Relaxed structures: amorphous Si59Mg30Y6B5 oxide

A learned potential made each cell by melting and quenching, and DFT then relaxed it at 0 K.

A cell of the glass, with its volume free (B2Mg11O61Si22Y2), relaxed in r2SCAN+rVV10:
98
Lattice="10.7901 0 0 0 10.7901 0 0 0 10.7901" pbc="T T T"
Si 6.085 0.794 0.001
Mg 9.183 1.841 0.218
O 10.285 3.674 0.183
Si 3.417 4.762 0.301
O 4.678 5.741 0.478
O 0.243 6.171 0.472
O 10.37 0.077 0.574
Si 8.084 7.221 0.685
O 9.253 8.351 0.726
O 8.648 5.7 1.016
Si 10.135 4.97 1.148
Si 10.178 9.494 1.382
O 5.668 0.633 1.619
O 0.921 8.896 1.568
Mg 6.222 9.401 1.596
O 2.698 4.491 1.709
O 6.84 7.565 1.654
O 6.705 3.959 1.775
O 1.631 2.065 2.221
O 8.868 2.401 2.187
Y 4.875 6.651 2.521
O 4.209 2.667 2.644
Si 2.657 3.159 2.73
O 10.619 4.71 2.681
Mg 10.704 2.605 2.819
Si 7.584 3.141 2.835
O 9.456 9.697 2.841
O 2.527 6.998 2.906
Si 1.694 8.382 2.919
O 4.925 8.852 2.906
Si 5.25 1.513 2.984
O 2.546 9.644 3.451
O 6.633 2.042 3.591
Mg 1.287 5.576 3.828
O 4.57 0.47 3.987
O 0.46 8.106 3.974
Si 4.069 9.731 3.967
O 2.228 3.834 4.144
O 8.04 4.135 4.105
O 5.819 5.704 4.066
Si 10.201 9.34 4.243
O 0.222 10.661 4.641
O 10.608 2.455 4.769
Si 7.128 5.328 4.846
O 8.298 6.484 4.94
Mg 9.756 4.135 5.259
O 6.664 8.466 5.413
O 9.211 8.922 5.395
O 4.183 9.221 5.484
Si 0.023 1.129 5.633
O 0.371 5.505 5.706
Si 8.108 7.846 5.834
Mg 2.473 2.996 5.999
O 4.276 3.721 5.95
O 1.488 1.21 6.442
O 6.84 4.941 6.395
Si 5.374 8.595 6.384
O 9.679 0.777 6.704
O 4.83 7.102 6.725
O 8.985 3.558 6.887
Si 1.027 5.329 7.165
O 2.398 6.208 7.286
Si 4.805 3.675 7.419
O 8.191 7.595 7.397
B 1.811 0.306 7.524
O 1.266 3.785 7.517
Si 7.604 3.975 7.499
O 5.761 9.357 7.746
O 3.04 10.753 7.77
O 6.264 3.069 7.916
Si 3.899 6.473 7.855
O 3.726 2.64 8.117
Si 9.87 0.392 8.283
O 4.641 5.091 8.332
O 0.727 10.682 8.348
O 0.116 5.889 8.548
Mg 8.829 6.359 8.665
O 8.906 10.071 8.799
O 7.886 4.713 8.927
Mg 7.402 8.945 8.851
Mg 4.395 10.049 8.907
O 3.783 7.623 9.045
O 9.903 1.733 9.181
Mg 0.507 3.046 9.267
Si 3.549 2.158 9.627
O 1.495 7.785 9.712
B 2.758 8.318 9.702
O 4.672 0.997 9.942
Si 1.043 6.267 9.897
O 7.619 7.229 9.94
O 2.031 1.835 9.974
O 2.283 5.204 9.989
O 2.991 9.518 10.246
Mg 1.364 10.78 10.372
Y 6.44 4.265 10.507
O 6.429 10.028 10.489
O 7.128 1.98 10.58
O 4.158 3.39 10.553

A cell of the glass, with its volume free (B2Mg11O61Si22Y2), relaxed in r2SCAN+rVV10:
98
Lattice="10.739 0 0 0 10.739 0 0 0 10.739" pbc="T T T"
O 0.849 0.885 0.09
Si 4.883 5.981 0.066
O 8.57 1.932 0.173
Mg 1.793 4.742 0.199
O 5.553 0.291 0.293
O 3.792 4.814 0.435
Mg 9.694 0.382 0.463
O 7.949 4.313 0.481
O 9.015 6.772 0.608
O 1.853 7.031 0.58
Si 8.497 8.351 0.618
Mg 2.656 0.309 0.855
B 5.184 1.443 0.969
Mg 5.369 8.846 0.979
O 6.036 2.532 1.081
Si 7.645 2.815 1.133
O 3.316 9.16 1.177
O 3.942 1.657 1.441
Si 8.718 5.439 1.407
O 5.377 6.731 1.405
O 10.063 4.597 1.804
Si 2.3 8.075 1.791
O 1.796 4.234 2.144
O 8.412 8.687 2.233
O 0.941 8.858 2.247
Y 4.096 3.669 2.362
O 9.833 0.261 2.474
O 1.663 0.652 2.706
O 7.927 2.933 2.725
O 5.929 9.478 2.71
Si 0.505 4.893 2.828
O 7.885 5.583 2.788
O 2.91 7.087 2.925
Si 0.572 10.251 2.918
O 0.35 6.44 3.338
Mg 5.937 6.517 3.283
O 5.783 4.494 3.411
Si 7.294 9.022 3.356
Si 7.374 4.199 3.656
Si 9.379 0.356 4.114
O 5.505 1.698 4.289
O 3.162 3.032 4.31
O 7.944 10.338 4.301
Y 1.128 2.085 4.434
O 0.389 4.363 4.44
O 7.101 7.787 4.356
Si 3.147 7.187 4.539
O 0.032 10.219 4.483
O 9.584 1.757 4.82
Si 0.482 6.022 4.937
O 4.646 6.794 4.859
O 2.805 8.743 4.861
O 3.159 0.582 4.979
Si 4.123 1.93 4.988
O 7.926 4.247 5.107
Mg 6.485 0.452 5.419
O 2.019 6.32 5.358
Si 3.577 9.891 5.663
O 10.098 6.712 5.825
O 5.162 9.689 5.821
Mg 6.035 7.72 5.966
O 1.388 2.096 6.549
Mg 8.415 3.167 6.57
O 6.915 1.896 6.724
O 4.275 2.073 6.664
O 0.35 8.792 7.042
Si 9.833 7.725 7.117
O 2.745 10.033 7.094
O 8.425 8.415 7.271
O 0.671 4.496 7.388
Si 5.662 2.553 7.486
O 5.505 4.158 7.537
O 6.329 6.759 7.649
Si 0.547 2.88 7.675
Mg 2.801 1.266 7.785
O 9.752 2.545 7.93
Si 1.431 9.518 7.947
O 7.931 4.502 8.201
Si 6.499 5.27 8.262
O 10.229 6.749 8.382
O 0.874 0.184 8.533
O 5.718 9.897 8.62
Si 0.418 5.488 8.668
Mg 7.009 8.444 8.68
O 5.507 1.867 8.942
O 1.443 2.395 9.034
O 1.959 5.935 9.086
O 1.973 8.599 9.143
Si 5.065 0.34 9.421
O 3.44 0.47 9.522
B 1.055 1.12 9.543
Mg 8.997 3.544 9.547
O 6.01 5.395 9.824
Si 2.517 7.279 9.825
O 10.723 4.58 9.923
O 4.115 7.186 9.926
O 9.51 9.337 10.64
O 7.038 8.391 10.651

A cell of the glass, with its volume free (B2Mg12O62Si22Y2), relaxed in r2SCAN+rVV10:
100
Lattice="10.6638 0 0 0 10.6638 0 0 0 10.6638" pbc="T T T"
Si 2.844 1.622 0.227
Si 9.395 7.108 0.287
O 5.318 9.26 0.486
Si 0.046 2.037 0.827
Mg 5.902 0.362 0.864
O 0.139 6.679 0.93
Si 3.796 5.883 0.979
O 4.153 1.383 1.118
O 3.702 7.475 1.162
O 1.579 1.442 1.296
O 8.38 7.796 1.36
Mg 5.409 3.187 1.487
O 5.165 5.195 1.51
O 9.562 1.189 1.587
O 10.627 3.488 1.633
Mg 6.805 6.369 1.611
O 6.91 1.821 1.682
O 2.391 5.431 1.72
Si 4.701 8.579 1.842
Si 1.16 6.384 2.136
O 7.667 10.118 2.156
Si 8.142 1.02 2.318
O 8.106 5.219 2.395
Si 8.562 8.825 2.64
O 5.786 7.701 2.69
O 10.129 9.276 2.668
O 4.018 9.746 2.708
O 1.589 7.724 2.958
O 4.159 2.914 3.131
Y 3.101 0.899 3.22
Si 10.659 3.911 3.167
O 0.333 5.501 3.298
O 6.604 3.465 3.672
Si 0.666 8.913 3.721
Si 7.803 4.559 3.769
O 8.386 1.16 3.918
O 8.144 8.1 3.982
O 0.955 2.988 4.069
O 9.234 3.562 4.055
O 1.469 10.258 4.173
Si 5.207 2.92 4.324
Mg 6.316 7.729 4.631
O 5.197 1.301 4.787
O 0.121 8.084 4.964
Si 8.981 2.107 5.062
O 7.665 5.493 5.051
Mg 1.306 6.476 5.149
O 2.413 4.784 5.202
Mg 9.139 7.063 5.393
O 5.64 9.307 5.407
Si 1.721 3.383 5.51
O 4.954 3.801 5.63
O 2.573 1.999 5.657
Si 5.523 0.105 5.926
O 10.114 1.446 5.94
Mg 1.189 0.486 5.953
O 7.829 2.755 6.018
O 10.401 5.779 6.186
Mg 3.838 5.436 6.409
O 2.664 7.06 6.433
Mg 6.632 4.475 6.473
O 5.599 6.406 6.478
O 7.01 0.527 6.566
O 7.905 7.751 6.703
O 0.831 3.571 6.9
Mg 4.132 2.323 6.959
O 4.46 0.33 7.138
B 7.306 1.873 7.098
Si 0.234 5.004 7.495
Si 6.685 7.049 7.502
Mg 7.709 9.554 7.515
O 6.109 2.632 7.622
O 0.674 8.307 7.702
O 1.288 0.571 7.867
O 3.705 4.01 7.89
Si 2.01 7.36 7.875
O 9.416 10.107 8.123
Mg 10.027 1.411 8.186
O 7.22 5.573 8.18
O 8.098 1.828 8.259
O 1.33 5.887 8.339
O 9.663 4.607 8.493
O 6.265 8.293 8.454
O 3.054 8.12 8.822
Si 10.449 9.094 8.79
B 1.595 0.112 9.081
Y 4.577 9.576 9.053
Si 6.629 2.351 9.231
Si 8.273 4.854 9.258
Si 3.86 3.979 9.473
O 2.815 0.472 9.72
O 6.184 0.844 9.679
O 9.617 8.027 9.678
O 0.814 9.895 9.788
O 10.635 2.042 9.934
O 7.606 3.55 9.9
O 5.239 3.219 9.974
O 3.732 5.476 10.07
O 2.713 3.082 10.231
O 8.415 5.902 10.485

A cell of the glass, with its volume free (BMg11O61Si22Y3), relaxed in r2SCAN+rVV10:
98
Lattice="10.6829 0 0 0 10.6829 0 0 0 10.6829" pbc="T T T"
O 10.541 0.311 0.05
O 4.603 0.317 0.103
O 7.408 8.95 0.117
Si 8.405 5.378 0.247
Mg 5.221 6.131 0.254
O 3.547 7.399 0.542
Si 3.484 1.398 0.603
O 8.716 6.876 0.845
Mg 6.609 0.103 0.961
Si 3.627 4.2 1.102
Si 9.519 0.92 1.23
O 4.238 2.693 1.244
O 9.968 2.494 1.317
O 1.984 4.167 1.296
O 8.111 4.319 1.475
Si 7.432 7.964 1.547
O 2.314 1.13 1.667
O 6.31 6.827 1.723
O 4.25 5.272 2.109
O 8.264 0.417 2.159
O 1.301 6.634 2.21
Si 9.301 3.6 2.286
O 6.269 9.308 2.317
Si 1.265 5.041 2.444
Mg 10.072 7.203 2.423
O 10.649 0.275 2.501
O 10.334 4.849 2.53
Y 3.114 7.78 2.646
O 8.496 8.312 2.705
Si 1.569 0.333 2.847
O 2.361 9.646 2.941
Mg 5.615 5.823 3.386
O 9.011 2.914 3.699
O 1.858 4.624 3.871
O 10.675 8.486 3.851
Si 5.953 9.156 3.909
Y 9.089 10.046 3.935
O 4.973 7.85 4.048
O 1.586 1.141 4.284
O 6.905 4.938 4.402
O 5.161 10.519 4.367
O 4.148 5.48 4.901
O 7.181 9.129 5.01
Si 2.908 4.521 5.089
O 2.18 7.842 5.213
Si 0.595 7.99 5.242
Si 9.34 2.678 5.272
O 3.18 2.956 5.342
O 9.555 1.085 5.478
O 10.607 6.436 5.469
Mg 3.921 7.249 5.624
Si 2.28 1.642 5.652
O 10.562 3.716 5.71
Si 5.017 0.481 5.837
O 5.806 1.886 5.932
Si 7.248 4.656 5.898
O 3.396 0.521 6.11
O 8.116 3.285 6.117
Si 0.423 5.107 6.302
O 2.045 5.04 6.415
O 10.438 8.846 6.398
O 7.893 5.92 6.666
Mg 6.65 8.92 6.927
Mg 10.577 0.236 6.991
O 1.362 1.672 6.958
O 6.032 4.276 7.062
Mg 9.319 7.168 7.057
O 5.005 7.751 7.068
O 5.382 10.353 7.195
Si 5.846 2.662 7.387
O 10.531 5.626 7.774
O 4.417 2.356 8.079
O 7.802 7.858 8.24
Mg 6.716 6.015 8.262
B 4.533 7.644 8.348
O 9.645 1.468 8.352
O 7.004 2.128 8.387
Y 3.546 0.192 8.501
O 7.81 10.306 8.545
O 1.167 10.416 8.593
O 3.303 8.277 8.737
Si 8.191 1.208 8.968
Mg 0.759 1.909 9.016
Mg 3.17 3.52 8.985
O 1.236 3.829 9.028
O 5.263 6.955 9.202
Si 0.468 5.205 9.27
Si 8.212 8.945 9.368
O 9.827 8.814 9.495
O 1.503 6.421 9.634
O 2.644 1.731 9.89
Si 0.42 9.763 9.865
O 7.141 5.329 9.983
Si 2.476 7.649 10.083
O 9.867 5.039 10.226
O 3.981 4.664 10.278
O 8.147 1.153 10.596
O 1.501 8.842 10.634

A cell of the glass, with its volume free (B2Mg11O61Si22Y2), relaxed in r2SCAN+rVV10:
98
Lattice="10.9076 0 0 0 10.9076 0 0 0 10.9076" pbc="T T T"
O 9.503 2.146 0.045
O 7.219 3.692 0.29
O 0.571 3.861 0.547
O 0.978 1.299 0.897
O 8.212 6.119 0.932
Mg 3.691 9.675 0.949
Si 10.723 2.443 0.987
O 0.762 7.361 1.254
O 5.383 2.215 1.453
Si 5.234 5.91 1.546
Si 6.614 3.228 1.758
O 3.63 5.805 1.769
O 3.382 0.619 2.143
O 5.905 7.297 2.08
O 5.873 4.639 2.268
O 2.259 9.257 2.292
Mg 1.485 0.246 2.418
Si 4.156 1.982 2.493
O 3.157 3.278 2.46
Si 0.899 8.452 2.458
O 4.947 9.412 2.513
O 10.789 9.762 2.504
O 10.35 2.641 2.58
Y 8.294 7.027 2.83
O 7.581 2.853 2.925
Si 2.943 4.799 2.89
B 5.181 8.18 2.907
O 1.397 5.142 3.07
B 9.525 10.019 3.121
O 8.618 9.061 3.172
O 9.373 0.365 3.635
O 9.785 5.548 3.725
O 0.579 7.574 3.784
Si 10.225 1.716 3.903
Mg 4.211 10.636 3.943
O 4.687 1.711 3.986
Si 0.384 5.959 4.027
O 4.708 7.598 4.049
O 0.917 1.232 4.132
Mg 8.579 3.999 4.082
O 3.658 5.151 4.326
O 7.252 6.021 4.345
O 9.593 2.586 5.092
Si 4.251 6.466 5.065
Mg 5.774 2.469 5.32
O 5.216 9.81 5.403
O 2.72 10.684 5.377
Si 1.548 0.852 5.648
O 7.176 3.856 5.638
O 0.827 5.741 5.586
Si 6.887 5.452 5.78
O 3.055 7.307 5.856
O 6.829 0.976 6.077
O 5.335 5.9 6.122
O 0.277 0.051 6.3
O 1.823 2.231 6.486
Mg 3.658 9.293 6.543
Si 6.037 10.585 6.528
Mg 8.264 2.207 6.595
Si 1.804 6.499 6.619
O 7.81 6.115 6.931
O 4.832 2.73 6.988
O 1.073 7.758 7.34
O 6.948 9.529 7.381
Mg 3.114 3.472 7.492
O 2.587 5.441 7.545
O 4.714 10.785 7.657
Si 10.6 0.166 7.827
O 9.608 1.472 7.839
Mg 0.488 2.548 7.943
O 4.773 8.035 8.124
O 7.28 2.927 8.214
O 10.066 9.574 8.153
Si 5.677 2.946 8.38
Si 8.21 6.524 8.418
O 9.733 7.003 8.443
Si 10.822 8.181 8.427
Si 6.175 8.75 8.586
O 0.905 0.671 8.742
O 10.598 4.067 8.926
O 4.915 4.289 8.914
O 7.212 7.611 9.096
Y 4.041 6.211 9.186
Si 4.84 0.166 9.305
O 2.042 3.185 9.283
O 5.33 1.692 9.409
O 8.004 5.226 9.377
Mg 8.798 3.027 9.45
O 0.699 8.274 9.821
O 5.867 9.857 9.769
Si 0.949 4.263 9.938
O 1.658 5.779 10.095
Mg 2.021 1.239 10.169
O 3.518 10.869 10.203
Si 7.332 5.279 10.846
Si 1.596 7.307 10.765
O 3.142 7.776 10.752
O 5.731 5.881 10.883

A cell of the glass, with its volume free (B2Mg11O61Si22Y2), relaxed in r2SCAN+rVV10:
98
Lattice="10.757 0 0 0 10.757 0 0 0 10.757" pbc="T T T"
O 9.183 8.092 0.248
O 8.208 0.493 0.374
Si 7.61 7.683 0.548
O 3.934 3.891 0.634
O 0.072 6.059 0.645
Si 10.695 7.675 0.73
O 6.845 9.156 0.729
Si 7.942 2.081 0.814
Si 2.232 0.402 0.943
O 7.972 4.74 0.915
O 2.153 2.032 0.983
O 3.681 10.478 1.426
O 6.528 2.265 1.489
Si 2.902 3.336 1.741
O 0.968 10.581 1.734
O 9.189 2.385 1.78
O 7.636 7.044 2.015
Y 10.334 4.237 2.216
O 1.851 4.436 2.221
Si 7.458 5.423 2.268
O 0.06 8.16 2.271
O 5.891 5.367 2.734
Si 10.739 9.715 2.724
Mg 7.385 9.831 2.729
O 9.294 10.392 2.817
O 4.315 8.352 2.926
Si 4.31 10.002 2.893
O 5.676 0.044 3.07
Mg 5.474 2.116 3.088
O 3.627 2.798 3.07
O 8.385 4.822 3.44
Mg 9.674 1.494 3.466
O 0.275 2.788 3.784
O 3.179 10.484 3.936
O 0.179 5.524 4.134
Si 5.403 5.022 4.242
O 3.909 5.856 4.238
O 7.342 8.674 4.211
O 0.591 9.881 4.211
Si 3.858 7.523 4.273
O 5.879 3.499 4.51
Y 1.888 3.982 4.463
O 2.406 8.094 4.739
Si 2.07 9.698 4.813
Mg 7.865 3.669 4.908
O 8.366 1.722 5.019
Si 10.165 6.039 5.423
O 9.434 7.489 5.399
O 4.864 8.042 5.431
O 6.169 5.781 5.497
Si 8.182 8.536 5.51
O 9.082 4.887 6.064
O 8.598 9.975 6.164
O 2.086 10.446 6.22
Si 8.83 0.813 6.282
O 2.934 3.499 6.278
O 10.444 1.01 6.397
Si 5.794 7.111 6.351
O 0.568 6.039 6.585
O 7.207 7.845 6.737
Si 0.979 0.419 7.177
Si 3.183 2.572 7.543
B 8.946 4.641 7.459
O 8.13 1.41 7.694
O 4.51 1.723 7.672
O 4.93 6.801 7.675
O 1.784 1.682 7.823
O 9.571 3.512 7.923
Si 0.674 6.705 8.055
O 2.203 7.392 8.116
O 8.178 5.404 8.232
O 0.616 10.019 8.188
O 10.132 7.607 8.331
Mg 8.141 7.419 8.48
Mg 6.04 2.015 8.748
Si 3.753 7.138 8.745
Si 9.106 2.227 8.809
O 2.969 3.418 9.013
O 0.77 5.515 9.142
O 8.069 9.442 9.128
Mg 2.033 9.199 9.177
O 5.579 3.917 9.331
Mg 10.018 9.371 9.343
O 10.299 1.404 9.408
O 3.925 8.574 9.441
Mg 1.238 2.36 9.747
O 3.727 5.869 9.729
O 5.982 0.301 9.757
Si 4.1 4.288 9.841
O 7.959 2.704 9.932
Mg 7.223 4.856 9.896
O 2.437 0.141 10.125
O 7.03 6.874 10.069
Mg 4.349 10.247 10.236
Si 7.284 10.259 10.258
B 0.397 5.118 10.38
O 0.829 8.523 10.495
O 0.307 3.839 10.723
